Relaxed point defects in BNC14Si16 (I-42m)

Each is one defect in a periodic cell, named by the atoms that it adds and removes. Nearby atoms may have rearranged, and its site needn't be the most stable one. Unless it was free, the lattice is the bulk crystal's, which may come from another functional.

One Si vacancy (B4C56N4Si63, charge -2, atomic moments summing to 1.1 μB), relaxed in r2SCAN:
127
Lattice="-8.7285 8.7285 0 8.7285 8.7285 0 0 8.7285 -8.7437" pbc="T T T"
C -2.21 10.942 -8.738
N -4.361 13.099 -8.74
C -6.516 15.248 -8.738
C 2.204 15.241 -8.739
B -0.002 17.456 -8.741
C 4.373 17.462 -8.734
B 8.726 17.455 -8.742
C -2.215 19.66 -8.742
C 2.219 19.676 -8.734
C 0.006 21.829 -8.736
Si 1.088 14.183 -7.659
Si 3.271 16.368 -7.664
Si -3.27 18.546 -7.661
Si 5.458 18.534 -7.652
Si -1.086 20.724 -7.667
Si 1.076 22.911 -7.654
Si 1.101 9.829 -7.628
Si -1.079 11.991 -7.647
Si 3.262 11.987 -7.632
Si -3.261 14.194 -7.634
Si 5.461 14.186 -7.639
Si 7.618 16.343 -7.635
Si -5.465 16.378 -7.647
Si -1.101 16.356 -7.643
Si 1.106 18.561 -7.646
Si 3.264 20.719 -7.631
C -2.171 13.088 -6.586
C 2.168 13.101 -6.594
C -4.37 15.286 -6.586
C 4.351 15.276 -6.591
C -4.356 19.622 -6.594
C 4.374 19.633 -6.584
C -2.179 21.806 -6.592
C 2.177 21.832 -6.585
C 2.178 8.731 -6.524
C 0.001 10.908 -6.523
C -0.009 15.267 -6.53
C -2.193 17.449 -6.53
C 2.19 17.463 -6.529
C 6.518 17.451 -6.547
C 0.007 19.648 -6.528
C -0.005 23.974 -6.549
Si 1.04 7.654 -5.454
Si -1.072 9.768 -5.454
Si -3.249 11.979 -5.47
Si 5.458 11.982 -5.481
Si -5.477 14.206 -5.471
Si -1.088 14.174 -5.456
Si 3.256 14.185 -5.48
Si 7.628 14.18 -5.468
Si -3.283 16.367 -5.456
Si 1.102 16.352 -5.483
Si 5.453 16.353 -5.467
Si 3.282 18.546 -5.463
Si -1.104 18.558 -5.484
Si 1.092 20.739 -5.462
Si 3.261 9.819 -5.447
Si 1.089 11.988 -5.444
N -0.133 8.594 -4.525
C -2.173 6.555 -4.37
C 2.143 6.586 -4.379
C 4.365 8.729 -4.373
C -2.143 10.873 -4.379
C 2.267 10.998 -4.448
B -4.364 13.094 -4.378
C -0.001 13.096 -4.373
B 4.359 13.086 -4.368
C 8.727 13.094 -4.373
C -2.154 15.304 -4.375
C 2.151 15.303 -4.371
N -0.001 17.457 -4.372
C 4.365 17.455 -4.374
C -2.155 19.608 -4.37
C 2.152 19.609 -4.375
Si 1.091 5.465 -3.287
Si -1.063 7.663 -3.331
Si 3.253 7.658 -3.282
Si -3.262 9.817 -3.288
Si 5.439 9.82 -3.28
Si -5.465 11.991 -3.269
Si -1.064 11.977 -3.28
Si 7.632 12.01 -3.286
Si -3.263 14.191 -3.264
Si 1.094 14.168 -3.281
Si 5.465 14.193 -3.274
Si -1.104 16.35 -3.261
Si 3.283 16.359 -3.286
Si 1.1 18.555 -3.264
Si 3.242 11.971 -3.247
C -2.176 4.374 -2.157
C 2.171 4.359 -2.161
C 4.374 6.548 -2.164
C -4.354 6.555 -2.155
C 0.003 6.551 -2.228
C -2.175 8.733 -2.229
C -4.37 10.901 -2.162
C -2.181 13.101 -2.165
C 0.006 15.264 -2.213
C 2.191 17.448 -2.217
C -2.192 17.463 -2.214
C -0.009 19.647 -2.217
C 2.301 8.65 -2.103
C 4.365 10.911 -2.146
C -0.071 11.025 -2.112
C 2.178 13.094 -2.146
Si 1.084 3.272 -1.089
Si -1.079 5.469 -1.101
Si 3.26 5.47 -1.112
Si 5.447 7.639 -1.087
Si -3.257 7.651 -1.102
Si 1.108 7.653 -1.131
Si -5.454 9.813 -1.089
Si -1.069 9.84 -1.135
Si 3.261 9.813 -1.092
Si 7.621 9.83 -1.102
Si -3.255 11.986 -1.112
Si 1.081 11.984 -1.096
Si 5.468 11.992 -1.105
Si -1.088 14.171 -1.088
Si 3.262 14.196 -1.107
Si 1.102 16.349 -1.102
C -0.003 4.367 -0.002
N 4.362 4.362 -0.002
C -2.21 6.519 -0.004
C -4.362 8.727 -0.003
C -6.518 10.939 -0.005
C -2.216 15.24 -0.006

One Si vacancy (B4C56N4Si63, charge -4), relaxed in r2SCAN:
127
Lattice="-8.7285 8.7285 0 8.7285 8.7285 0 0 8.7285 -8.7437" pbc="T T T"
C -2.212 10.944 -8.742
N 4.364 13.092 -8.742
C -6.513 15.246 -8.742
C 2.202 15.232 -8.73
C 4.381 17.469 -8.729
C -2.223 19.657 -8.731
C 0.013 21.835 -8.731
Si 1.099 14.182 -7.655
Si 3.276 16.366 -7.672
Si 5.459 18.531 -7.653
Si -3.273 18.556 -7.655
Si 1.105 18.559 -7.662
Si -1.087 20.727 -7.674
Si 1.075 22.913 -7.654
Si 1.102 9.831 -7.619
Si -1.076 11.99 -7.646
Si 3.263 11.988 -7.613
Si -3.263 14.194 -7.637
Si 5.463 14.185 -7.638
Si 7.62 16.346 -7.631
Si -5.467 16.382 -7.645
Si -1.096 16.363 -7.646
Si 3.255 20.71 -7.644
C -2.172 13.088 -6.589
C 2.161 13.108 -6.592
C -4.371 15.286 -6.589
C 4.356 15.278 -6.587
C -4.35 19.617 -6.592
C 4.373 19.635 -6.586
C -2.175 21.81 -6.588
C 2.18 21.832 -6.587
C -2.203 8.731 -6.541
C 2.182 8.732 -6.528
C 0.001 10.916 -6.528
C -0.011 15.266 -6.53
C -2.194 17.447 -6.529
C 2.19 17.463 -6.531
C 0.008 19.648 -6.53
C 0.003 23.982 -6.543
Si -3.247 11.978 -5.468
Si 5.449 11.987 -5.478
Si -5.479 14.211 -5.467
Si -1.082 14.167 -5.451
Si 3.261 14.175 -5.478
Si 7.631 14.187 -5.466
Si 1.104 16.347 -5.487
Si 5.461 16.356 -5.466
Si 3.284 18.543 -5.467
Si -1.11 18.561 -5.488
Si 1.091 20.741 -5.467
Si 1.051 7.669 -5.442
Si -1.058 9.78 -5.442
Si 3.219 9.853 -5.411
Si 1.125 11.951 -5.412
Si -3.293 16.375 -5.45
N -0.142 8.588 -4.531
C 0.001 4.367 -4.372
C -2.163 6.566 -4.364
C 2.149 6.587 -4.374
C -4.362 8.73 -4.372
C 4.358 8.728 -4.372
C -2.145 10.879 -4.377
C 2.216 10.948 -4.435
B -4.363 13.094 -4.381
C -0.003 13.09 -4.376
B 4.368 13.096 -4.352
C -2.155 15.304 -4.379
C 2.151 15.301 -4.369
N 0.001 17.458 -4.372
C -2.157 19.608 -4.367
C 2.154 19.61 -4.376
Si 1.095 5.474 -3.284
Si -1.051 7.675 -3.323
Si -3.252 9.821 -3.286
Si 5.422 9.817 -3.281
Si 3.215 11.943 -3.304
Si -5.462 11.994 -3.267
Si 7.63 12.012 -3.287
Si -3.263 14.191 -3.257
Si 1.091 14.15 -3.284
Si 5.471 14.197 -3.281
Si -1.108 16.347 -3.261
Si 3.284 16.356 -3.288
Si 1.101 18.555 -3.266
Si 3.239 7.68 -3.243
Si -1.045 11.966 -3.247
C -2.174 4.375 -2.154
C 2.174 4.36 -2.159
C -4.354 6.557 -2.155
C 0.007 6.554 -2.222
C -2.174 8.736 -2.225
C -4.368 10.903 -2.161
C 4.355 10.906 -2.154
C -2.191 13.11 -2.171
C 2.174 13.085 -2.155
C -4.345 15.264 -2.168
C 0.007 15.263 -2.216
C -2.192 17.464 -2.216
C 2.193 17.45 -2.216
C -0.007 19.647 -2.217
C 2.286 8.651 -2.12
C -0.077 11.01 -2.126
Si -1.046 9.87 -1.153
Si 1.087 3.276 -1.085
Si -1.074 5.473 -1.102
Si 3.264 5.48 -1.107
Si 5.439 7.637 -1.086
Si -3.254 7.655 -1.102
Si 1.146 7.678 -1.149
Si -5.45 9.817 -1.084
Si 3.234 9.777 -1.128
Si 7.618 9.828 -1.102
Si -3.245 11.989 -1.106
Si 1.051 11.957 -1.13
Si 5.455 11.983 -1.119
Si -1.089 14.162 -1.089
Si 3.254 14.185 -1.121
Si 1.101 16.345 -1.102
B 0 0 0
C 2.211 2.213 -0.001
N -4.363 4.368 0
C -0.003 4.369 -0.002
C -2.21 6.52 -0.003
C -4.361 8.727 -0.003
B -0.001 8.726 -0.005
C 2.216 10.942 -0.002
C -2.212 15.241 -0.004

One Si vacancy (B4C56N4Si63, charge -1, atomic moments summing to 0.5 μB), relaxed in r2SCAN:
127
Lattice="-8.7285 8.7285 0 8.7285 8.7285 0 0 8.7285 -8.7437" pbc="T T T"
B -0.003 8.728 -8.741
C -2.208 10.942 -8.737
N -4.359 13.097 -8.739
C -6.516 15.249 -8.737
C 2.207 15.237 -8.738
C 4.378 17.458 -8.731
C -2.219 19.662 -8.737
C 2.218 19.676 -8.741
C 0.001 21.833 -8.731
Si 1.084 14.179 -7.661
Si 3.272 16.365 -7.662
Si -3.276 18.542 -7.659
Si -1.09 20.726 -7.662
Si 1.104 9.828 -7.627
Si -1.081 11.993 -7.645
Si 3.26 11.986 -7.637
Si -3.261 14.197 -7.637
Si 5.459 14.186 -7.642
Si 7.619 16.343 -7.635
Si -5.464 16.376 -7.646
Si -1.101 16.354 -7.65
Si 5.465 18.536 -7.647
Si 1.108 18.561 -7.645
Si 3.266 20.723 -7.629
Si 1.078 22.92 -7.648
C -2.174 13.089 -6.587
C 2.166 13.099 -6.597
C -4.37 15.285 -6.587
C 4.351 15.274 -6.59
C -4.358 19.623 -6.595
C 4.373 19.634 -6.587
C -2.184 21.807 -6.59
C 2.174 21.83 -6.588
C 2.18 8.733 -6.52
C 0.003 10.908 -6.522
C -0.008 15.269 -6.536
C -2.188 17.45 -6.537
C 6.524 17.45 -6.544
C 2.191 17.463 -6.532
C 0.006 19.646 -6.534
C -0.007 23.979 -6.543
Si 1.043 7.656 -5.452
Si -1.07 9.77 -5.451
Si 3.27 9.816 -5.453
Si -3.253 11.98 -5.475
Si 1.086 11.995 -5.452
Si 5.459 11.978 -5.483
Si -5.478 14.204 -5.477
Si -1.09 14.177 -5.465
Si 3.25 14.186 -5.485
Si 7.627 14.177 -5.467
Si -3.277 16.366 -5.465
Si 1.101 16.352 -5.486
Si 5.452 16.354 -5.468
Si 3.283 18.547 -5.464
Si -1.102 18.556 -5.485
Si 1.091 20.736 -5.464
N -0.122 8.605 -4.501
C -2.178 6.55 -4.373
C 2.144 6.584 -4.379
C -2.145 10.873 -4.381
C 2.279 11.008 -4.444
B -4.364 13.095 -4.381
C -0.002 13.097 -4.377
B 4.354 13.085 -4.375
C -2.153 15.304 -4.38
C 2.15 15.302 -4.371
C -4.361 17.455 -4.377
N -0.001 17.455 -4.375
C 4.363 17.454 -4.376
C -2.155 19.607 -4.372
C 2.152 19.609 -4.378
C -0.001 21.821 -4.375
Si 1.092 5.459 -3.289
Si 3.279 7.631 -3.3
Si -1.073 7.655 -3.328
Si -3.269 9.818 -3.291
Si 5.445 9.817 -3.283
Si -5.465 11.988 -3.272
Si -1.095 12.005 -3.303
Si 7.637 12.006 -3.287
Si -3.26 14.191 -3.271
Si 1.091 14.173 -3.283
Si 5.464 14.189 -3.268
Si -1.104 16.351 -3.265
Si 3.279 16.363 -3.286
Si 1.1 18.556 -3.267
Si 3.25 11.976 -3.23
C -2.173 4.37 -2.158
C 2.174 4.358 -2.163
C 0.003 6.549 -2.231
C 4.379 6.542 -2.165
C -4.359 6.554 -2.16
C -2.182 8.732 -2.231
C -4.37 10.901 -2.162
C -2.183 13.105 -2.164
C 0.004 15.266 -2.214
C 2.186 17.45 -2.215
C -2.192 17.461 -2.215
C -0.007 19.645 -2.215
C 2.345 8.605 -2.073
C 4.371 10.91 -2.144
C -0.126 11.077 -2.07
C 2.182 13.1 -2.146
Si 1.086 3.272 -1.091
Si -1.081 5.465 -1.102
Si 3.262 5.466 -1.113
Si -3.263 7.645 -1.103
Si 1.097 7.625 -1.118
Si 5.45 7.636 -1.089
Si -5.455 9.812 -1.09
Si -1.106 9.827 -1.118
Si 3.287 9.824 -1.074
Si 7.622 9.829 -1.103
Si -3.259 11.986 -1.113
Si 1.097 12.016 -1.075
Si 5.474 11.995 -1.102
Si -1.088 14.177 -1.088
Si 3.268 14.202 -1.101
Si 1.101 16.35 -1.1
C -0.005 4.364 -0.005
C -2.21 6.52 -0.007
C -4.363 8.725 -0.004
B 0.002 8.733 -0.009
C -6.52 10.937 -0.006
N -4.367 13.087 -0.006
C -2.216 15.24 -0.008

One Si vacancy (B4C56N4Si63, charge -3, atomic moments summing to 0.5 μB), loosely relaxed in r2SCAN:
127
Lattice="-8.7285 8.7285 0 8.7285 8.7285 0 0 8.7285 -8.7437" pbc="T T T"
B -0.002 8.726 -8.741
C -2.209 10.942 -8.739
N -4.362 13.097 -8.741
C -6.518 15.247 -8.739
C 2.201 15.24 -8.738
C 4.377 17.467 -8.733
C -2.226 19.658 -8.733
C 0.012 21.836 -8.73
Si 1.092 14.181 -7.655
Si 3.272 16.369 -7.67
Si 5.458 18.533 -7.651
Si -3.272 18.55 -7.659
Si 1.105 18.562 -7.659
Si -1.089 20.728 -7.675
Si 1.073 22.913 -7.652
Si 1.101 9.828 -7.623
Si -1.077 11.99 -7.643
Si 3.264 11.988 -7.624
Si -3.261 14.194 -7.636
Si 5.46 14.187 -7.641
Si 7.617 16.344 -7.631
Si -5.466 16.377 -7.646
Si -1.095 16.361 -7.648
Si 3.256 20.714 -7.64
C -2.172 13.087 -6.587
C 2.166 13.098 -6.587
C -4.37 15.285 -6.588
C 4.351 15.276 -6.591
C -4.355 19.621 -6.59
C 4.37 19.634 -6.586
C -2.18 21.81 -6.59
C 2.177 21.83 -6.586
C 2.18 8.731 -6.524
C 0.001 10.907 -6.521
C -0.008 15.267 -6.529
C -2.19 17.449 -6.531
C 2.189 17.463 -6.533
C 6.519 17.454 -6.543
C 0.006 19.649 -6.534
C -0.002 23.98 -6.543
Si -3.25 11.978 -5.468
Si 5.456 11.985 -5.481
Si -5.478 14.207 -5.472
Si -1.085 14.168 -5.453
Si 3.258 14.182 -5.477
Si 7.628 14.183 -5.468
Si -3.28 16.366 -5.457
Si 1.104 16.351 -5.485
Si 5.453 16.354 -5.466
Si 3.28 18.545 -5.465
Si -1.104 18.561 -5.488
Si 1.089 20.738 -5.466
Si 1.044 7.661 -5.446
Si -1.072 9.774 -5.443
Si 3.254 9.823 -5.431
Si 1.096 11.967 -5.418
N -0.14 8.59 -4.528
C 0 4.367 -4.374
C -2.17 6.558 -4.367
C 2.148 6.585 -4.378
C -2.149 10.878 -4.376
C 2.262 10.971 -4.44
B -4.366 13.094 -4.381
C -0.005 13.092 -4.367
B 4.362 13.089 -4.361
C -2.15 15.303 -4.376
C 2.149 15.301 -4.369
C -4.354 17.452 -4.373
N 0 17.458 -4.371
C 4.364 17.457 -4.374
C -2.154 19.608 -4.37
C 2.152 19.611 -4.376
Si 1.094 5.469 -3.287
Si -1.063 7.672 -3.326
Si 3.258 7.662 -3.271
Si -3.259 9.82 -3.286
Si 5.439 9.817 -3.279
Si -5.464 11.992 -3.267
Si 3.235 11.961 -3.26
Si 7.634 12.01 -3.288
Si -3.264 14.191 -3.262
Si 1.09 14.158 -3.278
Si 5.467 14.196 -3.274
Si -1.104 16.348 -3.26
Si 3.282 16.358 -3.288
Si 1.101 18.556 -3.265
Si -1.055 11.965 -3.247
C -2.172 4.375 -2.157
C 2.173 4.361 -2.158
C -4.357 6.557 -2.154
C 0.006 6.554 -2.228
C -2.178 8.736 -2.225
C -4.37 10.904 -2.159
C -2.195 13.112 -2.17
C -4.347 15.271 -2.167
C 0.004 15.262 -2.211
C 2.19 17.449 -2.216
C -2.189 17.462 -2.212
C -0.007 19.648 -2.217
C 2.31 8.647 -2.125
C 4.369 10.909 -2.148
C -0.068 11.009 -2.134
C 2.174 13.091 -2.146
Si 1.123 7.674 -1.15
Si -1.054 9.873 -1.155
Si 1.088 3.273 -1.086
Si -1.076 5.473 -1.101
Si 3.264 5.477 -1.11
Si 5.443 7.636 -1.087
Si -3.256 7.655 -1.102
Si -5.453 9.815 -1.088
Si 3.25 9.8 -1.111
Si 7.623 9.829 -1.101
Si -3.248 11.989 -1.11
Si 1.047 11.963 -1.124
Si 5.467 11.991 -1.108
Si -1.091 14.162 -1.086
Si 3.257 14.191 -1.112
Si 1.1 16.347 -1.102
C 2.211 2.211 -0.001
C -0.002 4.366 -0.002
N 4.36 4.364 0
C -2.21 6.521 -0.004
C -4.365 8.727 -0.002
B -0.004 8.733 -0.008
C 2.215 10.946 -0.002
C -2.214 15.242 -0.005

One Si vacancy (B4C56N4Si63, charge +1, atomic moments summing to 0.5 μB), loosely relaxed in r2SCAN:
127
Lattice="-8.7285 8.7285 0 8.7285 8.7285 0 0 8.7285 -8.7437" pbc="T T T"
C -2.224 10.958 -8.743
C 4.365 17.46 -8.742
Si -1.095 12.009 -7.673
Si 1.083 14.182 -7.661
Si -5.448 16.368 -7.684
Si 3.268 16.368 -7.657
Si -3.27 18.54 -7.66
Si 5.451 18.543 -7.652
Si -1.087 20.725 -7.656
Si 1.086 22.91 -7.656
Si 3.261 11.987 -7.634
Si -3.266 14.195 -7.641
Si 5.464 14.193 -7.633
Si 7.601 16.33 -7.57
Si -1.101 16.351 -7.644
Si 1.106 18.558 -7.639
Si 3.262 20.72 -7.633
C -2.182 13.093 -6.583
C 2.17 13.09 -6.596
C -4.37 15.285 -6.583
C 4.354 15.279 -6.587
C -4.363 19.631 -6.596
C 4.374 19.635 -6.586
C -2.179 21.812 -6.588
C 2.173 21.834 -6.587
C -0.014 6.528 -6.514
C -2.202 8.717 -6.515
C -0.007 15.264 -6.531
C -6.475 17.36 -6.464
C -2.189 17.451 -6.534
C 2.193 17.465 -6.528
C 0.008 19.648 -6.531
C -0.12 10.99 -6.444
Si 1.068 7.619 -5.466
Si -1.119 9.804 -5.457
Si 3.269 9.845 -5.474
Si -3.261 11.991 -5.471
Si 1.105 11.995 -5.47
Si 5.463 11.985 -5.479
Si -5.468 14.2 -5.477
Si -1.091 14.177 -5.46
Si 3.256 14.188 -5.483
Si 7.626 14.163 -5.454
Si -3.275 16.368 -5.462
Si 1.103 16.353 -5.487
Si 5.438 16.354 -5.455
Si -1.1 18.557 -5.485
Si 3.28 18.55 -5.46
Si 1.094 20.735 -5.462
C 0 4.365 -4.373
C -2.157 6.571 -4.374
C 2.156 6.576 -4.37
N -0.011 8.718 -4.369
C 4.364 8.73 -4.373
C -2.161 10.884 -4.364
C 2.149 10.88 -4.379
B -4.361 13.104 -4.373
C 0.002 13.094 -4.372
B 4.361 13.092 -4.377
C -2.146 15.312 -4.371
C 2.153 15.301 -4.375
N 0.003 17.458 -4.37
C 4.364 17.454 -4.374
C -2.154 19.611 -4.375
C 2.155 19.612 -4.372
Si 1.089 5.45 -3.285
Si -1.11 7.619 -3.256
Si 3.279 7.638 -3.283
Si -3.279 9.817 -3.286
Si 1.097 9.827 -3.265
Si 5.449 9.836 -3.284
Si -5.461 11.992 -3.272
Si -1.091 12.008 -3.285
Si 3.26 11.985 -3.273
Si 7.63 12.014 -3.297
Si -3.253 14.201 -3.264
Si 1.103 14.175 -3.284
Si 5.467 14.19 -3.27
Si -1.092 16.364 -3.264
Si 3.285 16.356 -3.296
Si 1.102 18.558 -3.271
C -2.175 4.371 -2.161
C 2.184 4.367 -2.168
C 0.006 6.538 -2.217
C -4.357 6.551 -2.164
C 4.376 6.561 -2.157
C -2.193 8.735 -2.219
C 2.186 8.722 -2.217
C -4.359 10.909 -2.169
C -0.007 10.919 -2.218
C 4.353 10.905 -2.157
C -2.166 13.107 -2.154
C 2.178 13.083 -2.16
C 0.012 15.285 -2.201
C 2.204 17.45 -2.227
C -2.171 17.467 -2.195
C -0.007 19.663 -2.226
Si 1.067 3.286 -1.106
Si -1.089 5.46 -1.094
Si 3.273 5.465 -1.107
Si -3.266 7.635 -1.096
Si 1.102 7.622 -1.103
Si 5.457 7.647 -1.083
Si -5.435 9.795 -1.113
Si -1.106 9.83 -1.108
Si 3.267 9.811 -1.089
Si 7.611 9.913 -1.115
Si -3.261 11.998 -1.111
Si 1.086 11.996 -1.091
Si 5.453 12.002 -1.116
Si -1.077 14.188 -1.083
Si 3.275 14.18 -1.115
Si 1.179 16.335 -1.121
C -6.414 11.033 -0.155
B -0.082 17.369 -0.077
C -0.006 4.366 -0.008
C -6.5 6.507 -0.003
C -2.212 6.516 -0.005
C 2.212 6.514 -0.001
C 6.531 6.532 0
C -4.357 8.725 -0.012
B 0 8.732 -0.002
C -2.213 10.942 -0.001
C 2.213 10.942 -0.002
N -4.352 13.101 0
C 0.002 13.094 0.001
N 4.365 13.092 -0.003

One B vacancy (B3C56N4Si64, charge +1), loosely relaxed in r2SCAN:
127
Lattice="-8.7285 8.7285 0 8.7285 8.7285 0 0 8.7285 -8.7437" pbc="T T T"
N -4.362 13.093 -8.737
C -6.473 15.249 -8.722
C 6.476 19.665 -8.714
Si 1.235 9.723 -7.77
Si -1.083 11.981 -7.669
Si 1.083 14.177 -7.657
Si 3.25 16.367 -7.653
Si 7.477 16.468 -7.741
Si -3.249 18.544 -7.656
Si -1.08 20.733 -7.658
Si 1.084 22.935 -7.671
Si 3.282 11.99 -7.637
Si -3.241 14.18 -7.634
Si 5.449 14.191 -7.633
Si -5.394 16.353 -7.644
Si -1.096 16.351 -7.638
Si 1.098 18.562 -7.637
Si 5.393 18.557 -7.636
Si 3.243 20.733 -7.634
C 0.026 10.813 -6.638
C -2.153 13.07 -6.583
C 2.178 13.088 -6.597
C -4.334 15.268 -6.573
C 4.342 15.281 -6.587
C 8.701 15.372 -6.634
C -4.342 19.632 -6.588
C 4.334 19.65 -6.569
C -2.174 21.823 -6.595
C 2.157 21.85 -6.585
C -0.001 15.264 -6.528
C -6.506 17.437 -6.547
C -2.179 17.45 -6.524
C 2.178 17.466 -6.523
C 6.486 17.476 -6.526
C 0.004 19.652 -6.527
Si 1.094 7.642 -5.504
Si -1.102 9.814 -5.502
Si 3.293 9.825 -5.468
Si -3.26 11.99 -5.478
Si 1.107 11.973 -5.498
Si 5.478 11.991 -5.473
Si -5.467 14.198 -5.479
Si -1.082 14.177 -5.458
Si 3.253 14.189 -5.474
Si 7.621 14.208 -5.494
Si -3.256 16.359 -5.45
Si 1.099 16.354 -5.475
Si 5.43 16.359 -5.459
Si -1.095 18.556 -5.476
Si 1.085 20.738 -5.459
Si 3.259 18.55 -5.449
C -2.153 6.583 -4.386
C 2.131 6.576 -4.393
C -4.363 8.737 -4.373
N -0.001 8.73 -4.392
C -2.133 10.887 -4.391
C 2.153 10.872 -4.388
B -4.363 13.097 -4.373
C 0.012 13.092 -4.375
B 4.365 13.091 -4.373
C 8.719 13.092 -4.372
C -2.129 15.305 -4.354
C 2.155 15.311 -4.362
C -4.363 17.447 -4.374
N 0.003 17.458 -4.355
C -2.151 19.6 -4.36
C 2.135 19.615 -4.356
Si 1.084 5.448 -3.289
Si -1.096 7.626 -3.272
Si 3.257 7.631 -3.297
Si -3.256 9.821 -3.298
Si 1.097 9.827 -3.272
Si 5.437 9.825 -3.28
Si -5.466 11.99 -3.27
Si -1.083 12.01 -3.288
Si 3.253 11.991 -3.274
Si -3.259 14.199 -3.269
Si 1.11 14.208 -3.253
Si 5.478 14.188 -3.273
Si 3.3 16.359 -3.288
Si 7.623 11.972 -3.249
Si -1.091 16.37 -3.243
Si 1.103 18.542 -3.244
C 2.155 4.342 -2.164
C 0.003 6.536 -2.219
C 4.336 6.54 -2.175
C -4.339 6.553 -2.16
C -6.483 8.747 -2.221
C -2.176 8.737 -2.223
C 2.181 8.721 -2.223
C 6.508 8.708 -2.201
C -4.332 10.921 -2.178
C -0.002 10.923 -2.221
C 4.344 10.904 -2.159
C -2.155 13.121 -2.163
C 2.175 13.094 -2.151
C -2.175 4.359 -2.15
C 8.705 10.813 -2.108
C 0.03 15.371 -2.113
Si 1.086 3.253 -1.078
Si -1.081 5.449 -1.09
Si 3.243 5.452 -1.113
Si -3.248 7.638 -1.094
Si 1.097 7.622 -1.108
Si 5.396 7.625 -1.103
Si -5.391 9.829 -1.111
Si -1.096 9.834 -1.109
Si 3.25 9.816 -1.091
Si -3.241 12.004 -1.113
Si 1.081 12.004 -1.089
Si 5.449 11.99 -1.11
Si -1.082 14.206 -1.075
Si 3.282 14.191 -1.115
Si 7.496 9.721 -0.976
Si 1.254 16.467 -1.007
C 0.001 4.352 -0.002
C -2.198 6.511 -0.002
C 2.201 6.511 -0.002
C 6.475 6.521 -0.026
C -4.335 8.729 -0.003
B 0.001 8.73 -0.002
C 4.337 8.729 0
C -6.474 10.937 -0.033
C -2.199 10.948 -0.002
C 2.201 10.948 -0.001
N -4.364 13.092 -0.01
C 0.001 13.109 -0.002

One B vacancy (B3C56N4Si64, charge +3), relaxed in r2SCAN:
127
Lattice="-8.7285 8.7285 0 8.7285 8.7285 0 0 8.7285 -8.7437" pbc="T T T"
C -2.19 10.92 -8.732
N -4.363 13.094 -8.743
C -6.538 15.268 -8.734
Si -1.084 12.024 -7.658
Si 1.086 14.195 -7.658
Si -5.431 16.372 -7.661
Si 3.261 16.372 -7.658
Si -3.259 18.541 -7.658
Si 5.434 18.542 -7.658
Si -1.083 20.714 -7.658
Si 1.087 22.887 -7.66
Si 1.174 9.904 -7.577
Si 3.275 12.002 -7.625
Si -3.257 14.198 -7.637
Si 5.454 14.181 -7.623
Si 7.546 16.275 -7.567
Si -1.1 16.355 -7.642
Si 1.102 18.557 -7.642
Si 3.26 20.715 -7.637
C 0.009 6.564 -6.559
C -2.166 8.734 -6.555
C 2.166 8.719 -6.558
C -0.008 10.896 -6.554
C -2.172 13.086 -6.588
C 2.174 13.1 -6.592
C -4.372 15.284 -6.59
C 4.358 15.287 -6.592
C -4.356 19.631 -6.593
C 4.373 19.632 -6.587
C -2.17 21.814 -6.593
C 2.177 21.831 -6.588
C -0.006 15.268 -6.531
C -2.19 17.45 -6.531
C 2.189 17.465 -6.531
C 0.009 19.647 -6.53
Si 1.096 7.631 -5.457
Si -1.097 9.824 -5.459
Si 3.288 9.842 -5.457
Si -3.26 11.99 -5.477
Si 1.112 12.015 -5.456
Si 5.468 11.989 -5.478
Si -5.466 14.196 -5.478
Si -1.092 14.184 -5.466
Si 3.263 14.195 -5.478
Si 7.617 14.167 -5.455
Si 5.439 16.347 -5.454
Si -3.271 16.361 -5.468
Si 1.102 16.354 -5.492
Si 3.274 18.547 -5.467
Si -1.101 18.557 -5.492
Si 1.094 20.73 -5.467
C -2.148 6.581 -4.378
C 2.152 6.578 -4.376
C -4.364 8.734 -4.374
N 0.001 8.73 -4.379
C -2.152 10.881 -4.374
C 2.15 10.88 -4.377
C -8.72 13.094 -4.373
B -4.363 13.095 -4.373
C -0.006 13.094 -4.373
B 4.365 13.093 -4.373
C -2.149 15.306 -4.372
C 2.151 15.309 -4.369
C -4.363 17.449 -4.373
N 0.001 17.458 -4.369
C -2.149 19.608 -4.37
C 2.154 19.609 -4.373
Si 1.094 5.456 -3.281
Si -1.1 7.626 -3.255
Si 3.273 7.633 -3.28
Si -3.273 9.818 -3.281
Si 1.102 9.829 -3.255
Si 5.443 9.841 -3.29
Si -5.466 11.99 -3.27
Si -1.092 12.001 -3.281
Si 3.262 11.989 -3.269
Si 7.619 12.015 -3.29
Si -3.26 14.196 -3.269
Si 1.114 14.168 -3.292
Si 5.468 14.195 -3.269
Si 3.291 16.347 -3.293
Si -1.094 16.36 -3.29
Si 1.099 18.552 -3.288
C -2.172 4.372 -2.155
C 2.175 4.358 -2.159
C 0.008 6.539 -2.216
C -4.356 6.558 -2.155
C 4.374 6.555 -2.157
C -2.187 8.737 -2.216
C 2.192 8.722 -2.217
C -4.371 10.903 -2.16
C -0.007 10.919 -2.217
C 4.358 10.902 -2.154
C -2.175 13.102 -2.159
C 2.171 13.085 -2.154
C -0.007 15.293 -2.188
C -2.164 17.447 -2.189
C 2.169 17.463 -2.192
C 0.01 19.625 -2.192
Si 7.556 9.903 -1.17
Si 1.185 16.275 -1.18
Si 1.087 3.296 -1.088
Si -1.084 5.467 -1.089
Si 3.259 5.47 -1.11
Si -3.258 7.643 -1.089
Si 1.102 7.627 -1.105
Si 5.433 7.643 -1.087
Si -5.431 9.813 -1.088
Si -1.1 9.829 -1.105
Si 3.261 9.812 -1.089
Si -3.257 11.986 -1.11
Si 1.085 11.986 -1.088
Si 5.456 12.001 -1.123
Si -1.085 14.158 -1.088
Si 3.276 14.18 -1.125
C 0.001 4.37 -0.001
C -2.209 6.519 -0.002
C 2.211 6.519 -0.001
C -4.359 8.73 -0.002
B 0.001 8.729 -0.002
C 4.361 8.73 -0.001
C -6.536 10.92 -0.015
C -2.21 10.94 -0.002
C 2.212 10.94 -0.002
N -4.363 13.094 -0.005
C 0.001 13.09 -0.002
C -2.187 15.268 -0.014
